Relaxed point defects in ScTi5N4 (Fddd)

Each is one defect in a periodic cell, named by the atoms that it adds and removes. Nearby atoms may have rearranged, and its site needn't be the most stable one. Unless it was free, the lattice is the bulk crystal's, which may come from another functional.

Cu in place of one Sc atom (CuN32Sc7Ti40), relaxed in PBEsol:
80
Lattice="6.0922 0 -8.2169 6.0922 0 8.2169 0 -9.2524 -12.3254" pbc="T T T"
Cu 6.093 -9.251 -20.001
N 4.602 -7.73 -16.438
N 7.588 -7.73 -16.438
Ti 6.095 -6.356 -16.447
Ti 4.57 -7.519 -14.383
Ti 7.621 -7.531 -14.384
N 6.127 -6.152 -14.39
Ti 3.05 -9.25 -12.327
Sc 6.096 -9.251 -12.328
Ti 9.141 -9.251 -12.326
N 1.56 -7.735 -12.34
N 4.543 -7.721 -12.33
N 7.648 -7.72 -12.331
N 10.628 -7.733 -12.339
Ti 6.096 -6.352 -12.332
Ti 3.059 -6.339 -12.331
Ti 9.132 -6.336 -12.332
Ti 1.53 -7.534 -10.286
Ti 4.573 -7.52 -10.283
Ti 7.618 -7.505 -10.283
Ti 10.659 -7.544 -10.285
N 3.081 -6.147 -10.28
N 6.065 -6.137 -10.271
N 9.17 -6.145 -10.281
Ti 4.575 -4.606 -10.268
Sc 7.613 -4.606 -10.265
N 6.065 -3.057 -10.264
Ti 6.095 -9.248 -8.265
Sc 3.054 -9.251 -8.228
Sc 9.137 -9.25 -8.227
N 4.607 -7.727 -8.228
N 7.583 -7.727 -8.227
Ti 3.052 -6.368 -8.222
Ti 6.097 -6.351 -8.215
Ti 9.137 -6.368 -8.221
Ti 6.095 -2.827 -8.217
N 3.031 -6.163 -6.167
N 6.125 -6.188 -6.157
N 9.098 -6.164 -6.168
Ti 1.527 -4.628 -6.171
Sc 4.58 -4.633 -6.164
Ti 7.617 -4.632 -6.163
Sc 10.662 -4.629 -6.17
N 3.024 -3.102 -6.172
N 6.125 -3.085 -6.176
N 9.106 -3.103 -6.173
Ti 4.569 -1.719 -6.176
Ti 7.622 -1.706 -6.176
Ti 4.579 -7.562 -6.147
Ti 7.612 -7.577 -6.145
Ti 6.095 -6.423 -4.11
Ti 3.049 -2.881 -4.112
Ti 6.096 -2.898 -4.12
Ti 9.143 -2.881 -4.112
N 4.603 -1.52 -4.112
N 7.588 -1.52 -4.112
Ti 6.095 -0.001 -4.092
N 6.065 -6.17 -2.069
Ti 4.571 -4.631 -2.065
Sc 7.618 -4.63 -2.069
N 3.071 -3.084 -2.058
N 6.064 -3.102 -2.068
N 9.181 -3.086 -2.059
Ti 4.571 -1.72 -2.058
Ti 7.621 -1.733 -2.058
Ti 1.518 -1.682 -2.038
Ti 10.67 -1.669 -2.037
Ti 3.058 -2.91 -0.007
Ti 6.096 -2.897 -0.008
Ti 9.133 -2.913 -0.006
N 1.561 -1.515 -0.011
N 4.543 -1.529 -0.007
N 7.649 -1.528 -0.006
N 10.63 -1.515 -0.013
Ti 4.571 -1.741 2.042
Ti 7.62 -1.728 2.043
N 6.126 -3.107 2.052
Ti 6.094 -2.892 4.11
N 4.606 -1.521 4.098
N 7.584 -1.521 4.098

Cu in place of one Ti atom (CuN32Sc8Ti39), relaxed in PBEsol:
80
Lattice="6.0922 0 -8.2169 6.0922 0 8.2169 0 -9.2524 -12.3254" pbc="T T T"
N 4.604 -7.734 -16.443
N 7.586 -7.735 -16.442
Ti 6.097 -6.358 -16.407
Ti 4.562 -7.521 -14.378
Ti 7.627 -7.534 -14.379
N 6.126 -6.16 -14.37
N 1.647 -7.791 -12.322
N 10.545 -7.79 -12.327
N 4.551 -7.732 -12.322
N 7.64 -7.731 -12.326
Ti 3.022 -6.383 -12.324
Ti 6.095 -6.372 -12.323
Ti 9.17 -6.382 -12.324
Ti 1.493 -7.506 -10.297
Ti 4.565 -7.533 -10.269
Ti 7.629 -7.52 -10.269
Ti 10.693 -7.514 -10.3
N 3.063 -6.159 -10.28
N 6.065 -6.158 -10.279
N 9.188 -6.155 -10.278
Sc 7.623 -4.631 -10.252
N 6.065 -3.106 -10.269
Ti 4.569 -4.628 -10.248
N 4.606 -7.735 -8.206
N 7.586 -7.734 -8.205
Ti 3.05 -6.378 -8.216
Ti 6.093 -6.357 -8.241
Ti 9.141 -6.378 -8.216
Ti 6.095 -2.875 -8.223
N 3.036 -6.159 -6.152
N 6.128 -6.156 -6.178
N 9.093 -6.155 -6.154
Ti 1.532 -4.632 -6.18
Sc 4.581 -4.625 -6.188
Ti 7.608 -4.624 -6.189
Sc 10.657 -4.635 -6.175
N 3.02 -3.109 -6.161
N 6.125 -3.093 -6.171
N 9.108 -3.108 -6.162
Ti 4.57 -1.739 -6.165
Ti 7.621 -1.726 -6.166
Ti 4.605 -7.506 -6.136
Ti 7.589 -7.512 -6.131
Sc 6.095 -9.2 -4.111
Cu 6.087 -5.681 -4.107
Ti 3.05 -2.9 -4.106
Ti 6.095 -2.905 -4.109
Ti 9.141 -2.9 -4.109
N 4.599 -1.53 -4.108
N 7.591 -1.53 -4.109
Sc 3.048 -0.005 -4.107
Ti 6.095 -0.002 -4.113
Sc 9.143 -0.006 -4.108
N 3.081 -3.108 -2.053
N 6.066 -3.101 -2.05
N 9.171 -3.11 -2.054
Ti 1.527 -1.741 -2.052
Ti 4.571 -1.731 -2.055
Ti 7.619 -1.744 -2.056
Ti 10.664 -1.728 -2.051
N 6.063 -6.158 -2.039
Ti 4.581 -4.629 -2.029
Sc 7.611 -4.629 -2.032
Ti 3.048 -2.911 0.001
Ti 6.095 -2.897 0.009
Ti 9.143 -2.912 0.001
N 1.559 -1.512 0.001
N 4.552 -1.541 0.002
N 7.639 -1.541 0.002
N 10.632 -1.512 0
Ti 3.086 -0.04 0
Sc 6.096 -0.007 0.006
Ti 9.106 -0.04 0.003
N 6.125 -3.115 2.06
Ti 4.572 -1.746 2.061
Ti 7.618 -1.734 2.06
Ti 6.095 -2.915 4.111
N 4.602 -1.533 4.112
N 7.589 -1.533 4.111
Ti 6.096 -0.003 4.115

Cu in place of one N atom (CuN31Sc8Ti40), relaxed in PBEsol:
80
Lattice="6.0922 0 -8.2169 6.0922 0 8.2169 0 -9.2524 -12.3254" pbc="T T T"
N 4.597 -7.73 -16.425
N 7.582 -7.726 -16.355
Ti 6.071 -6.334 -16.405
Ti 4.542 -7.526 -14.361
Ti 7.612 -7.524 -14.359
N 6.131 -6.147 -14.367
Cu 1.618 -7.809 -12.328
N 4.577 -7.735 -12.322
N 7.646 -7.72 -12.324
N 10.599 -7.729 -12.323
Ti 6.089 -6.35 -12.321
Ti 9.139 -6.335 -12.322
Ti 3.224 -6.154 -12.316
Ti 4.55 -7.544 -10.282
Ti 7.612 -7.509 -10.288
Ti 10.67 -7.532 -10.271
N 3.083 -6.143 -10.254
N 6.07 -6.143 -10.279
N 9.157 -6.143 -10.277
Sc 7.617 -4.611 -10.274
N 6.074 -3.091 -10.273
Ti 4.58 -4.621 -10.237
Ti 1.5 -7.47 -10.097
N 7.583 -7.714 -8.29
Sc 9.144 -9.251 -8.244
N 4.597 -7.731 -8.219
Ti 3.059 -6.348 -8.196
Ti 6.067 -6.326 -8.246
Ti 9.156 -6.341 -8.238
Ti 6.104 -2.915 -8.217
Ti 7.593 -7.469 -6.335
Ti 4.584 -7.514 -6.157
N 3.006 -6.145 -6.153
N 6.111 -6.121 -6.172
N 9.111 -6.129 -6.173
Ti 1.527 -4.618 -6.151
Sc 4.557 -4.616 -6.202
Ti 7.617 -4.615 -6.185
Sc 10.677 -4.62 -6.2
N 3.009 -3.103 -6.16
N 6.128 -3.088 -6.164
N 9.111 -3.094 -6.161
Ti 4.564 -1.746 -6.157
Ti 7.626 -1.692 -6.176
Ti 5.928 -6.201 -4.101
Ti 3.046 -2.886 -4.107
Ti 6.098 -2.91 -4.114
Ti 9.14 -2.896 -4.109
N 4.603 -1.525 -4.108
N 7.588 -1.531 -4.109
Ti 6.085 -0.006 -4.077
Sc 9.145 -0.004 -4.076
N 3.074 -3.095 -2.059
N 6.072 -3.108 -2.057
N 9.168 -3.105 -2.053
Ti 4.587 -1.735 -2.063
Ti 7.619 -1.744 -2.055
Ti 10.656 -1.734 -2.058
N 6.049 -6.135 -2.039
Ti 4.563 -4.624 -2.027
Sc 7.619 -4.631 -2.046
Ti 1.534 -1.702 -2.04
Ti 3.051 -2.942 0
Ti 6.115 -2.928 -0.001
Ti 9.133 -2.931 -0.002
N 4.613 -1.586 0.001
N 10.588 -1.562 0.001
N 1.563 -1.53 0.001
N 7.651 -1.541 0.001
Ti 3.237 -0.156 0.007
Sc 12.041 -0.086 0.002
Sc 6.124 -0.008 0
Ti 9.121 -0.003 -0.001
N 6.141 -3.108 2.06
Ti 4.587 -1.748 2.065
Ti 7.619 -1.723 2.057
Ti 6.101 -2.901 4.115
N 4.603 -1.526 4.111
N 7.588 -1.521 4.109
Ti 6.086 -0.001 4.082
